Relaxed structures from a DFT study of Pb on Hf's site in HfO2 (P21/c)

They can include metastable forms and reference structures, such as a clean host or a free molecule. Learned potentials proposed many of the starting structures, and made any amorphous part.

A periodic cell (Hf47O96Pb, charge +1, net moment 1 μB), relaxed in HSE06:
144
Lattice="-4.2463 10.3485 -5.2284 4.2463 10.3485 5.2284 11.134 -5.1742 -5.2284" pbc="T T T"
Hf 7.776 7.545 -8.932
O 6.203 6.431 -7.957
O 6.683 3.932 -7.722
O 6.685 9.088 -7.731
O 8.537 6.852 -7.055
O 3.399 6.886 -7.047
O 8.633 1.671 -6.917
Hf 5.116 7.977 -6.761
Hf 5.096 2.803 -6.745
Hf -0.022 7.972 -6.744
Hf 7.252 0.125 -6.262
Hf 2.212 5.391 -6.314
Hf 7.342 5.389 -6.309
Hf 2.218 10.558 -6.316
Hf 7.338 10.554 -6.31
O 9.057 -0.815 -6.072
O 9.031 4.199 -6.013
O 3.928 4.301 -6.028
O -1.209 9.465 -6.012
O 3.933 9.472 -6.032
O 9.049 9.456 -6.018
O 10.866 11.656 -5.39
O 10.893 -3.838 -5.346
O 5.746 1.327 -5.332
O 10.924 1.35 -5.322
O 0.641 6.504 -5.33
O 5.776 6.503 -5.348
O 10.894 6.493 -5.344
O 0.646 11.681 -5.345
O 5.774 11.677 -5.338
O 6.241 3.838 -5.113
O 1.12 9.019 -5.116
O 6.244 9.014 -5.119
O 8.067 0.875 -4.434
O 8.098 6.047 -4.445
O 2.961 6.052 -4.432
O -2.17 11.225 -4.438
O 2.959 11.224 -4.427
O 8.093 11.224 -4.429
Hf -0.436 10.167 -4.157
Hf 9.8 -0.202 -4.139
Hf 9.8 4.949 -4.131
Hf 4.674 4.959 -4.14
Hf 4.676 10.135 -4.142
Hf 9.801 10.125 -4.146
Hf 9.767 15.326 -4.147
Hf 6.892 2.377 -3.69
Hf 12.035 2.363 -3.687
Hf 1.789 7.548 -3.71
Hf 6.894 7.542 -3.71
Hf 12.028 7.543 -3.698
Hf 1.786 12.729 -3.704
Hf 6.901 12.718 -3.703
Pb 12.045 12.794 -3.747
O 8.615 -1.707 -3.434
O 3.493 3.464 -3.414
O 8.609 3.467 -3.399
O -1.549 8.649 -3.359
O 3.5 8.631 -3.419
O 8.608 8.634 -3.416
O -1.643 13.809 -3.408
O 3.494 13.822 -3.405
O 8.625 13.805 -3.41
O 10.447 1.249 -2.726
O 5.325 1.254 -2.723
O 0.193 6.444 -2.71
O 5.325 6.428 -2.733
O 10.451 6.416 -2.728
O 0.214 11.618 -2.73
O 5.332 11.605 -2.727
O 10.512 11.592 -2.684
O 5.322 16.778 -2.718
O 5.799 -1.26 -2.498
O 0.683 3.926 -2.502
O 5.805 3.916 -2.498
O 10.929 3.91 -2.503
O 0.737 9.123 -2.495
O 5.81 9.088 -2.504
O 10.91 9.068 -2.494
O 0.676 14.266 -2.498
O 5.816 14.267 -2.5
O 2.524 1.711 -1.822
O 7.643 1.708 -1.815
O 12.764 1.704 -1.82
O 2.508 6.893 -1.812
O 7.638 6.868 -1.831
O 12.756 6.906 -1.797
O 7.652 12.047 -1.818
O 2.53 12.083 -1.813
O 2.504 17.235 -1.796
Hf -0.894 2.801 -1.537
Hf 4.238 2.801 -1.529
Hf 9.356 2.8 -1.521
Hf -0.732 8.032 -1.486
Hf 4.237 7.974 -1.528
Hf 9.33 7.953 -1.534
Hf -0.895 13.142 -1.528
Hf 4.247 13.162 -1.524
Hf 1.336 0.229 -1.099
Hf 1.347 5.382 -1.078
Hf 6.454 5.383 -1.082
Hf 11.574 5.388 -1.089
Hf 1.371 10.601 -1.081
Hf 6.457 10.556 -1.09
Hf 1.326 15.723 -1.096
O 3.051 4.292 -0.797
O 8.173 4.294 -0.79
O 13.293 4.306 -0.809
O 3.068 9.485 -0.801
O 8.177 9.463 -0.79
O 3.057 14.658 -0.787
O 4.886 6.502 -0.118
O 10.007 6.511 -0.109
O 4.893 11.682 -0.114
O 0.217 3.848 0.109
O 5.367 3.841 0.115
O 10.492 3.844 0.113
O 0.269 9.039 0.12
O 5.372 9.013 0.111
O 10.487 9.018 0.121
O 0.233 14.179 0.117
O 5.374 14.194 0.114
O 0.202 19.398 0.071
O 2.082 6.041 0.805
O 12.312 6.049 0.802
O 7.205 6.057 0.798
O 2.087 11.231 0.807
O 7.196 11.221 0.802
O 2.058 16.342 0.839
Hf 3.794 4.954 1.09
Hf 8.919 4.962 1.087
Hf 3.806 10.136 1.085
Hf 8.893 10.134 1.107
Hf 3.809 15.301 1.097
Hf 6.015 7.543 1.529
Hf 11.136 7.543 1.543
Hf 6.023 12.725 1.525
O 2.61 8.636 1.804
O 7.727 8.637 1.832
O 2.62 13.795 1.81
O 4.448 6.429 2.488
O 4.447 11.617 2.502
O 4.922 9.101 2.719
Hf 3.339 7.975 3.676

A periodic cell (Hf47O96Pb, charge +1, net moment 1 μB), relaxed in HSE06:
144
Lattice="-4.2463 10.3485 -5.2284 4.2463 10.3485 5.2284 11.134 -5.1742 -5.2284" pbc="T T T"
Hf 7.789 7.535 -8.927
O 6.199 6.445 -7.959
O 6.67 3.946 -7.715
O 6.688 9.084 -7.736
O 3.406 6.879 -7.057
O 8.53 6.876 -7.05
O 8.563 1.684 -6.755
Hf 5.109 7.986 -6.754
Hf 5.096 2.81 -6.739
Hf -0.026 7.971 -6.742
Hf 7.277 0.123 -6.31
Hf 2.205 5.396 -6.313
Hf 7.35 5.404 -6.303
Hf 2.215 10.557 -6.317
Hf 7.334 10.561 -6.312
O 9.029 -0.925 -5.998
O 3.916 4.295 -6.018
O 9.066 4.299 -6.011
O -1.22 9.446 -5.99
O 3.912 9.453 -6.001
O 9.043 9.455 -6.023
O 10.86 11.654 -5.393
O 10.9 -3.844 -5.345
O 5.774 1.32 -5.328
O 10.938 1.326 -5.323
O 0.634 6.505 -5.329
O 5.767 6.514 -5.342
O 10.902 6.499 -5.341
O 0.638 11.668 -5.341
O 5.77 11.682 -5.345
O 6.231 3.857 -5.114
O 1.115 9.021 -5.106
O 6.238 9.025 -5.118
O 8.182 1.003 -4.565
O 2.974 11.258 -4.456
O 2.957 6.067 -4.436
O 8.086 6.065 -4.433
O -2.173 11.204 -4.422
O 8.091 11.232 -4.436
Hf 9.854 -0.239 -4.151
Hf 9.792 10.119 -4.16
Hf 4.659 4.973 -4.139
Hf 9.794 4.967 -4.134
Hf -0.442 10.147 -4.14
Hf 4.67 10.138 -4.138
Hf 9.765 15.331 -4.142
Hf 6.87 2.419 -3.701
Hf 12.039 2.362 -3.69
Hf 12.03 7.537 -3.704
Hf 1.774 7.553 -3.696
Hf 6.885 7.55 -3.704
Hf 1.781 12.728 -3.7
Hf 6.9 12.721 -3.702
Pb 12.02 12.788 -3.723
O 8.573 -1.628 -3.388
O 3.488 3.472 -3.405
O 8.591 3.493 -3.398
O 8.598 8.643 -3.409
O 3.482 8.654 -3.399
O -1.634 13.805 -3.413
O 3.481 13.834 -3.389
O 8.616 13.818 -3.397
O -1.577 8.612 -3.33
O 10.456 1.244 -2.733
O 5.328 1.264 -2.729
O 0.2 6.437 -2.705
O 5.322 6.428 -2.727
O 10.449 6.425 -2.725
O 0.211 11.612 -2.729
O 5.334 11.611 -2.726
O 10.504 11.588 -2.704
O 5.324 16.782 -2.72
O 5.789 -1.255 -2.491
O 0.678 3.918 -2.495
O 5.811 3.911 -2.502
O 10.921 3.908 -2.497
O 0.699 9.106 -2.485
O 5.805 9.092 -2.499
O 10.909 9.064 -2.508
O 0.679 14.267 -2.497
O 5.808 14.269 -2.494
O 7.678 1.645 -1.899
O 2.526 1.702 -1.817
O 12.766 1.702 -1.821
O 2.522 6.885 -1.816
O 7.639 6.867 -1.827
O 12.771 6.865 -1.828
O 7.662 12.042 -1.822
O 2.531 12.061 -1.822
O 2.509 17.225 -1.802
Hf -0.902 2.79 -1.533
Hf 4.232 2.797 -1.525
Hf 9.358 2.797 -1.535
Hf -0.804 8.006 -1.452
Hf 4.236 7.978 -1.523
Hf 9.33 7.956 -1.532
Hf -0.89 13.145 -1.528
Hf 4.236 13.163 -1.518
Hf 1.335 0.219 -1.095
Hf 1.356 5.385 -1.088
Hf 6.456 5.384 -1.079
Hf 11.573 5.389 -1.09
Hf 1.357 10.583 -1.082
Hf 6.457 10.562 -1.088
Hf 1.323 15.727 -1.091
O 3.056 4.291 -0.797
O 8.158 4.263 -0.781
O 13.283 4.296 -0.792
O 3.055 9.472 -0.791
O 8.174 9.462 -0.784
O 3.045 14.651 -0.771
O 4.891 6.501 -0.115
O 10.005 6.514 -0.109
O 4.893 11.683 -0.114
O 0.243 3.841 0.116
O 5.368 3.836 0.112
O 10.489 3.848 0.118
O 0.254 9.022 0.129
O 5.37 9.016 0.115
O 10.492 9.032 0.128
O 0.229 14.18 0.111
O 5.368 14.197 0.121
O 0.196 19.392 0.082
O 2.093 6.046 0.802
O 7.211 6.061 0.792
O 12.326 6.083 0.79
O 2.091 11.234 0.793
O 7.203 11.234 0.796
O 2.047 16.347 0.849
Hf 3.798 4.956 1.09
Hf 8.918 4.957 1.091
Hf 3.802 10.134 1.087
Hf 8.895 10.137 1.103
Hf 3.802 15.306 1.109
Hf 6.016 7.543 1.531
Hf 11.135 7.554 1.543
Hf 6.019 12.726 1.528
O 2.605 8.644 1.814
O 7.721 8.647 1.839
O 2.608 13.807 1.827
O 4.449 6.43 2.489
O 4.454 11.607 2.498
O 4.922 9.095 2.727
Hf 3.336 7.975 3.684

A periodic cell (Hf47O96Pb), relaxed in HSE06:
144
Lattice="-4.2463 10.3485 -5.2284 4.2463 10.3485 5.2284 11.134 -5.1742 -5.2284" pbc="T T T"
Hf 7.78 7.543 -8.93
O 6.203 6.444 -7.959
O 6.654 3.958 -7.712
O 6.683 9.092 -7.728
O 8.555 1.697 -6.985
O 3.396 6.882 -7.044
O 8.526 6.879 -7.048
Hf -0.018 7.975 -6.753
Hf 5.112 7.973 -6.755
Hf 5.101 2.803 -6.745
Hf 7.34 0.205 -6.302
Hf 2.211 5.392 -6.312
Hf 7.345 5.396 -6.305
Hf 2.219 10.562 -6.318
Hf 7.335 10.558 -6.312
O 9.053 -0.891 -6.015
O 3.923 4.299 -6.02
O 9.058 4.296 -6.02
O -1.202 9.467 -6.02
O 3.931 9.473 -6.027
O 9.044 9.458 -6.024
O 10.862 11.64 -5.401
O 10.896 -3.849 -5.344
O 5.766 1.33 -5.339
O 10.902 1.324 -5.331
O 0.641 6.506 -5.339
O 5.77 6.506 -5.34
O 10.897 6.498 -5.344
O 0.648 11.684 -5.347
O 5.765 11.679 -5.341
O 6.241 3.843 -5.108
O 1.124 9.021 -5.115
O 6.242 9.017 -5.113
O 8.077 0.862 -4.413
O 2.957 6.054 -4.428
O 8.087 6.055 -4.424
O -2.168 11.222 -4.433
O 2.957 11.224 -4.43
O 8.081 11.224 -4.432
Hf 9.798 -0.223 -4.135
Hf 4.673 4.962 -4.139
Hf 9.8 4.96 -4.139
Hf 4.672 10.133 -4.14
Hf 9.802 10.131 -4.149
Hf -0.433 10.154 -4.149
Hf 9.776 15.318 -4.138
Hf 6.901 2.372 -3.701
Hf 12.025 2.364 -3.698
Hf 1.772 7.548 -3.698
Hf 12.029 7.546 -3.701
Hf 6.9 7.55 -3.698
Hf 1.78 12.725 -3.703
Hf 6.899 12.718 -3.701
Pb 12.049 12.755 -3.691
O 8.611 -1.713 -3.407
O 3.49 3.465 -3.411
O 8.617 3.462 -3.412
O 3.491 8.636 -3.412
O 8.615 8.641 -3.41
O -1.552 8.65 -3.387
O -1.639 13.812 -3.412
O 3.492 13.815 -3.413
O 8.607 13.816 -3.406
O 5.329 1.256 -2.729
O 10.448 1.253 -2.725
O 0.207 6.425 -2.72
O 5.33 6.431 -2.729
O 10.455 6.431 -2.729
O 0.208 11.61 -2.73
O 5.327 11.603 -2.728
O 10.43 11.598 -2.712
O 5.325 16.78 -2.727
O 5.803 -1.257 -2.498
O 0.681 3.913 -2.497
O 5.806 3.919 -2.5
O 10.93 3.917 -2.499
O 0.702 9.097 -2.488
O 5.805 9.092 -2.499
O 10.934 9.093 -2.5
O 0.676 14.261 -2.507
O 5.805 14.268 -2.498
O 2.524 1.706 -1.819
O 7.641 1.715 -1.812
O 12.762 1.703 -1.823
O 2.519 6.882 -1.814
O 7.645 6.886 -1.816
O 12.771 6.88 -1.816
O 2.523 12.06 -1.819
O 7.638 12.059 -1.813
O 2.516 17.231 -1.821
Hf -0.895 2.797 -1.526
Hf 4.239 2.803 -1.531
Hf 9.359 2.801 -1.526
Hf -0.859 7.98 -1.495
Hf 4.233 7.975 -1.527
Hf 9.358 7.978 -1.529
Hf -0.895 13.147 -1.528
Hf 4.237 13.152 -1.526
Hf 1.338 0.218 -1.092
Hf 1.337 5.383 -1.086
Hf 6.462 5.39 -1.088
Hf 11.581 5.389 -1.091
Hf 1.343 10.57 -1.086
Hf 6.458 10.561 -1.086
Hf 1.33 15.73 -1.107
O 3.051 4.293 -0.8
O 8.178 4.299 -0.798
O 13.296 4.296 -0.799
O 3.055 9.473 -0.796
O 8.174 9.471 -0.795
O 3.054 14.641 -0.799
O 4.891 6.504 -0.121
O 10.011 6.506 -0.115
O 4.889 11.679 -0.113
O 0.239 3.838 0.116
O 5.368 3.844 0.111
O 10.491 3.842 0.115
O 0.243 9.015 0.121
O 5.366 9.017 0.115
O 10.488 9.016 0.117
O 0.233 14.178 0.108
O 5.369 14.191 0.117
O 0.209 19.373 0.095
O 2.081 6.049 0.796
O 7.206 6.052 0.796
O 12.32 6.055 0.796
O 2.081 11.226 0.799
O 7.204 11.226 0.798
O 2.075 16.349 0.773
Hf 3.793 4.955 1.082
Hf 8.921 4.961 1.086
Hf 3.795 10.132 1.088
Hf 8.917 10.134 1.089
Hf 3.8 15.302 1.091
Hf 6.021 7.546 1.523
Hf 11.139 7.55 1.531
Hf 6.021 12.72 1.528
O 2.604 8.636 1.81
O 7.734 8.642 1.821
O 2.615 13.804 1.819
O 4.45 6.429 2.479
O 4.452 11.603 2.5
O 4.921 9.092 2.727
Hf 3.34 7.967 3.688

A periodic cell (Hf47O96Pb, charge -2), relaxed in HSE06:
144
Lattice="-4.2463 10.3485 -5.2284 4.2463 10.3485 5.2284 11.134 -5.1742 -5.2284" pbc="T T T"
Hf 7.777 7.554 -8.945
O 6.195 6.514 -7.987
O 6.678 9.116 -7.737
O 6.482 4.095 -7.635
O 8.519 6.883 -7.055
O 3.392 6.887 -7.04
O 8.587 1.684 -6.814
Hf 5.116 7.976 -6.77
Hf 5.103 2.794 -6.748
Hf -0.025 7.979 -6.745
Hf 7.32 0.231 -6.295
Hf 2.212 5.389 -6.303
Hf 7.321 5.416 -6.307
Hf 2.218 10.565 -6.314
Hf 7.342 10.556 -6.31
O 9.047 -0.903 -6.009
O 3.906 4.298 -6.005
O 9.046 4.32 -6.032
O 9.008 9.418 -6.012
O -1.202 9.479 -6.027
O 3.938 9.491 -6.048
O 10.772 11.545 -5.522
O 10.889 -3.78 -5.34
O 10.931 1.316 -5.308
O 5.753 1.353 -5.269
O 0.641 6.509 -5.333
O 5.761 6.513 -5.345
O 10.897 6.486 -5.342
O 0.666 11.708 -5.34
O 5.761 11.676 -5.348
O 6.239 3.847 -5.077
O 1.134 9.027 -5.126
O 6.239 9.011 -5.119
O 2.952 6.053 -4.422
O 8.079 6.059 -4.406
O -2.182 11.203 -4.424
O 2.947 11.199 -4.417
O 8.067 11.21 -4.424
O 8.034 0.815 -4.343
Hf 9.756 15.318 -4.151
Hf 9.787 -0.215 -4.138
Hf 4.669 4.961 -4.143
Hf 9.792 4.959 -4.148
Hf 4.673 10.126 -4.149
Hf -0.412 10.17 -4.145
Hf 9.828 10.162 -4.137
Hf 6.889 2.372 -3.687
Hf 12.02 2.36 -3.698
Hf 12.034 7.536 -3.701
Hf 1.759 7.559 -3.68
Hf 6.913 7.563 -3.697
Hf 1.785 12.726 -3.698
Hf 6.897 12.717 -3.708
Pb 12.088 12.798 -3.726
O 3.514 13.781 -3.451
O 8.607 -1.721 -3.412
O 3.498 3.46 -3.41
O 8.614 3.45 -3.426
O 3.523 8.608 -3.435
O 8.627 8.649 -3.404
O -1.631 13.82 -3.411
O 8.59 13.791 -3.423
O -1.334 8.648 -3.348
O 5.317 1.251 -2.699
O 10.427 1.265 -2.729
O 0.224 6.403 -2.706
O 5.348 6.431 -2.738
O 10.443 6.428 -2.733
O 0.208 11.61 -2.721
O 5.319 11.586 -2.742
O 5.322 16.781 -2.722
O 10.262 11.474 -2.562
O 5.806 -1.254 -2.496
O 0.695 3.896 -2.487
O 5.801 3.923 -2.487
O 10.911 3.919 -2.512
O 0.858 9.102 -2.454
O 5.82 9.096 -2.507
O 10.984 9.054 -2.504
O 0.682 14.251 -2.504
O 5.806 14.275 -2.509
O 2.524 1.733 -1.805
O 7.622 1.745 -1.779
O 12.743 1.694 -1.838
O 2.545 6.87 -1.816
O 7.643 6.91 -1.802
O 12.774 6.858 -1.814
O 2.534 12.054 -1.823
O 7.578 12.102 -1.786
O 2.51 17.243 -1.803
Hf -0.901 2.808 -1.524
Hf 4.237 2.809 -1.522
Hf 9.357 2.8 -1.53
Hf -0.874 7.977 -1.485
Hf 4.246 7.97 -1.54
Hf 9.373 7.994 -1.535
Hf -0.902 13.148 -1.518
Hf 4.263 13.131 -1.54
Hf 1.311 0.211 -1.099
Hf 1.34 5.384 -1.082
Hf 6.469 5.396 -1.094
Hf 11.56 5.385 -1.094
Hf 1.36 10.563 -1.083
Hf 6.465 10.56 -1.086
Hf 1.342 15.715 -1.09
O 3.104 14.615 -0.868
O 13.161 4.221 -0.784
O 3.062 4.302 -0.797
O 8.188 4.323 -0.821
O 3.088 9.472 -0.797
O 8.184 9.488 -0.795
O 4.902 6.506 -0.139
O 9.994 6.514 -0.11
O 4.893 11.668 -0.11
O 0.077 19.551 -0.097
O 10.463 3.836 0.114
O 0.254 3.87 0.118
O 5.38 3.854 0.119
O 0.233 9.013 0.124
O 5.389 9.007 0.094
O 10.48 9.016 0.118
O 0.231 14.148 0.103
O 5.397 14.17 0.107
O 7.201 6.034 0.806
O 2.105 6.065 0.794
O 12.3 6.059 0.796
O 2.087 11.201 0.807
O 7.197 11.208 0.818
O 2.099 16.171 0.755
Hf 3.805 4.962 1.087
Hf 8.92 4.961 1.087
Hf 3.812 10.121 1.082
Hf 8.923 10.14 1.098
Hf 3.808 15.277 1.068
Hf 6.024 7.548 1.517
Hf 11.131 7.553 1.533
Hf 6.026 12.717 1.54
O 2.6 8.642 1.814
O 7.752 8.625 1.816
O 2.655 13.736 1.794
O 4.471 6.436 2.441
O 4.46 11.584 2.503
O 4.951 9.077 2.67
Hf 3.337 7.974 3.685

A periodic cell (Hf47O96Pb, charge +1, net moment 1 μB), relaxed in DD-r2SCAN (22% exact exchange):
144
Lattice="-4.2408 10.328 -5.2028 4.2408 10.328 5.2028 11.0645 -5.164 -5.2028" pbc="T T T"
Hf 7.719 7.529 -8.885
O 6.139 6.427 -7.915
O 6.63 3.936 -7.688
O 6.636 9.07 -7.702
O 3.353 6.884 -7.001
O 8.454 6.882 -6.999
O 8.505 1.695 -6.725
Hf 5.057 2.799 -6.708
Hf -0.043 7.952 -6.707
Hf 5.067 7.966 -6.72
Hf 7.215 0.114 -6.269
Hf 2.177 5.379 -6.281
Hf 7.296 5.386 -6.275
Hf 2.185 10.534 -6.284
Hf 7.278 10.536 -6.283
O 8.977 -0.901 -5.993
O 3.899 4.305 -6.008
O 9.019 4.298 -5.998
O -1.219 9.449 -5.978
O 3.892 9.456 -5.99
O 8.998 9.459 -6.011
O 10.787 11.64 -5.359
O 10.823 -3.831 -5.314
O 5.713 1.315 -5.303
O 10.861 1.335 -5.295
O 0.612 6.493 -5.297
O 5.719 6.498 -5.312
O 10.826 6.491 -5.309
O 0.612 11.648 -5.31
O 5.721 11.659 -5.311
O 6.199 3.839 -5.096
O 1.099 8.999 -5.085
O 6.2 9.002 -5.097
O 8.102 0.973 -4.526
O 2.918 6.028 -4.393
O 8.022 6.031 -4.396
O -2.193 11.163 -4.382
O 2.928 11.209 -4.406
O 8.026 11.19 -4.395
Hf 9.774 -0.224 -4.132
Hf 4.634 4.96 -4.118
Hf 9.737 4.958 -4.112
Hf -0.453 10.133 -4.121
Hf 4.638 10.121 -4.116
Hf 9.734 10.103 -4.135
Hf 9.707 15.306 -4.123
Hf 6.839 2.398 -3.688
Hf 11.965 2.36 -3.672
Hf 1.759 7.538 -3.681
Hf 6.839 7.536 -3.688
Hf 11.958 7.526 -3.684
Hf 1.76 12.707 -3.682
Hf 6.855 12.699 -3.684
Pb 11.946 12.774 -3.729
O 8.536 -1.654 -3.389
O 3.477 3.442 -3.409
O 8.558 3.465 -3.396
O 3.473 8.611 -3.403
O 8.56 8.605 -3.411
O -1.623 13.757 -3.415
O 3.47 13.785 -3.391
O 8.584 13.767 -3.402
O -1.57 8.577 -3.329
O 10.387 1.241 -2.714
O 5.291 1.257 -2.711
O 0.187 6.425 -2.689
O 5.281 6.414 -2.71
O 10.382 6.409 -2.706
O 0.195 11.588 -2.71
O 5.294 11.587 -2.706
O 10.457 11.566 -2.685
O 5.282 16.746 -2.699
O 5.76 -1.251 -2.482
O 0.674 3.915 -2.489
O 5.781 3.908 -2.495
O 10.87 3.903 -2.491
O 10.851 9.046 -2.498
O 0.701 9.096 -2.481
O 5.777 9.077 -2.493
O 0.673 14.243 -2.489
O 5.782 14.242 -2.487
O 7.616 1.672 -1.853
O 2.495 1.721 -1.789
O 12.682 1.72 -1.795
O 2.486 6.897 -1.785
O 7.58 6.873 -1.801
O 12.688 6.875 -1.8
O 7.606 12.037 -1.796
O 2.497 12.067 -1.791
O 2.473 17.215 -1.769
Hf -0.9 2.784 -1.525
Hf 4.212 2.79 -1.52
Hf 9.309 2.789 -1.523
Hf 9.279 7.935 -1.523
Hf -0.777 8.001 -1.452
Hf 4.213 7.959 -1.515
Hf -0.89 13.116 -1.52
Hf 4.215 13.136 -1.51
Hf 1.323 0.22 -1.092
Hf 1.343 5.371 -1.08
Hf 6.419 5.369 -1.075
Hf 11.51 5.375 -1.085
Hf 6.42 10.538 -1.084
Hf 1.35 10.566 -1.076
Hf 1.311 15.692 -1.085
O 3.054 4.305 -0.813
O 8.132 4.281 -0.794
O 13.229 4.309 -0.81
O 3.057 9.48 -0.809
O 8.144 9.462 -0.798
O 3.042 14.647 -0.784
O 4.859 6.49 -0.109
O 9.948 6.501 -0.102
O 4.863 11.663 -0.109
O 0.241 3.837 0.109
O 5.348 3.826 0.108
O 10.445 3.838 0.113
O 0.269 9.009 0.122
O 5.351 8.995 0.109
O 10.443 9.006 0.124
O 0.235 14.154 0.108
O 5.347 14.168 0.116
O 0.2 19.358 0.068
O 2.067 6.011 0.818
O 7.161 6.028 0.809
O 12.251 6.047 0.806
O 2.069 11.192 0.809
O 7.152 11.188 0.812
O 2.022 16.299 0.873
Hf 3.783 4.949 1.084
Hf 8.878 4.952 1.086
Hf 3.79 10.119 1.081
Hf 8.854 10.119 1.1
Hf 3.789 15.28 1.104
Hf 5.988 7.531 1.524
Hf 11.081 7.539 1.538
Hf 5.993 12.705 1.52
O 2.613 8.605 1.783
O 7.703 8.607 1.813
O 2.615 13.76 1.797
O 4.427 6.415 2.483
O 4.433 11.584 2.491
O 4.912 9.082 2.706
Hf 3.329 7.959 3.66

A periodic cell (Hf47O96Pb), relaxed in DD-r2SCAN (22% exact exchange):
144
Lattice="-4.2408 10.328 -5.2028 4.2408 10.328 5.2028 11.0645 -5.164 -5.2028" pbc="T T T"
Hf 7.714 7.532 -8.886
O 6.143 6.428 -7.914
O 6.609 3.95 -7.682
O 6.635 9.076 -7.695
O 3.343 6.891 -6.99
O 8.449 6.888 -6.994
O 8.476 1.718 -6.933
Hf 5.059 2.795 -6.713
Hf -0.036 7.957 -6.719
Hf 5.069 7.955 -6.721
Hf 7.284 0.203 -6.273
Hf 2.18 5.378 -6.281
Hf 7.288 5.383 -6.275
Hf 2.187 10.539 -6.287
Hf 7.279 10.535 -6.281
O 9.007 -0.866 -6.005
O 3.902 4.313 -6.01
O 9.011 4.309 -6.011
O -1.198 9.47 -6.009
O 3.909 9.476 -6.016
O 8.998 9.461 -6.014
O 10.788 11.623 -5.365
O 10.821 -3.838 -5.312
O 5.716 1.33 -5.308
O 10.826 1.324 -5.299
O 0.615 6.496 -5.307
O 5.72 6.496 -5.308
O 10.821 6.488 -5.312
O 0.623 11.663 -5.315
O 5.715 11.659 -5.309
O 6.203 3.834 -5.089
O 1.109 9.001 -5.095
O 6.203 8.997 -5.093
O 8.009 0.839 -4.373
O 2.914 6.021 -4.387
O 8.019 6.021 -4.384
O -2.186 11.177 -4.391
O 2.914 11.181 -4.389
O 8.014 11.181 -4.391
Hf 9.74 -0.218 -4.115
Hf 4.639 4.955 -4.119
Hf 9.742 4.953 -4.119
Hf -0.442 10.136 -4.127
Hf 4.638 10.117 -4.119
Hf 9.744 10.115 -4.128
Hf 9.719 15.291 -4.118
Hf 6.855 2.371 -3.684
Hf 11.954 2.363 -3.68
Hf 1.75 7.537 -3.68
Hf 6.853 7.538 -3.68
Hf 11.957 7.535 -3.683
Hf 1.759 12.703 -3.685
Hf 6.853 12.697 -3.683
Pb 11.977 12.732 -3.675
O 8.574 -1.731 -3.409
O 3.478 3.437 -3.414
O 8.58 3.434 -3.415
O -1.541 8.608 -3.393
O 3.478 8.598 -3.414
O 8.577 8.603 -3.412
O -1.626 13.763 -3.414
O 3.479 13.766 -3.415
O 8.571 13.767 -3.408
O 10.383 1.249 -2.707
O 5.288 1.252 -2.71
O 0.191 6.41 -2.701
O 5.289 6.417 -2.71
O 10.389 6.417 -2.71
O 0.192 11.585 -2.711
O 5.287 11.579 -2.709
O 10.367 11.574 -2.695
O 5.284 16.745 -2.708
O 5.773 -1.251 -2.491
O 0.677 3.908 -2.49
O 5.777 3.914 -2.493
O 10.876 3.912 -2.492
O 0.696 9.082 -2.482
O 5.776 9.077 -2.492
O 10.88 9.077 -2.493
O 0.672 14.236 -2.499
O 5.776 14.243 -2.491
O 2.491 1.725 -1.79
O 7.583 1.734 -1.784
O 12.68 1.722 -1.794
O 2.486 6.891 -1.785
O 7.586 6.894 -1.788
O 12.688 6.888 -1.788
O 2.489 12.058 -1.79
O 7.581 12.057 -1.784
O 2.482 17.22 -1.791
Hf -0.893 2.789 -1.518
Hf 4.215 2.795 -1.523
Hf 9.31 2.793 -1.518
Hf -0.86 7.961 -1.488
Hf 4.209 7.956 -1.519
Hf 9.31 7.96 -1.521
Hf -0.893 13.119 -1.52
Hf 4.213 13.123 -1.518
Hf 1.326 0.214 -1.086
Hf 1.325 5.37 -1.08
Hf 6.426 5.377 -1.083
Hf 11.52 5.376 -1.085
Hf 1.331 10.546 -1.08
Hf 6.421 10.538 -1.08
Hf 1.319 15.696 -1.099
O 3.048 4.307 -0.815
O 8.15 4.312 -0.813
O 13.243 4.309 -0.814
O 3.052 9.477 -0.811
O 8.146 9.474 -0.81
O 3.051 14.635 -0.813
O 4.86 6.494 -0.114
O 9.955 6.496 -0.109
O 4.858 11.659 -0.107
O 0.244 3.829 0.11
O 5.349 3.834 0.106
O 10.446 3.833 0.109
O 0.249 8.996 0.115
O 5.346 8.998 0.109
O 10.443 8.996 0.111
O 0.239 14.149 0.102
O 5.349 14.161 0.111
O 0.215 19.333 0.089
O 2.058 6.016 0.812
O 7.157 6.019 0.812
O 12.247 6.022 0.812
O 2.057 11.183 0.815
O 7.156 11.182 0.814
O 2.049 16.296 0.794
Hf 3.78 4.95 1.077
Hf 8.882 4.955 1.081
Hf 3.781 10.116 1.083
Hf 8.878 10.118 1.084
Hf 3.786 15.275 1.086
Hf 5.994 7.535 1.517
Hf 11.087 7.538 1.524
Hf 5.994 12.698 1.52
O 2.612 8.598 1.783
O 7.716 8.603 1.793
O 2.623 13.755 1.791
O 4.429 6.415 2.474
O 4.431 11.578 2.494
O 4.911 9.077 2.709
Hf 3.337 7.949 3.671
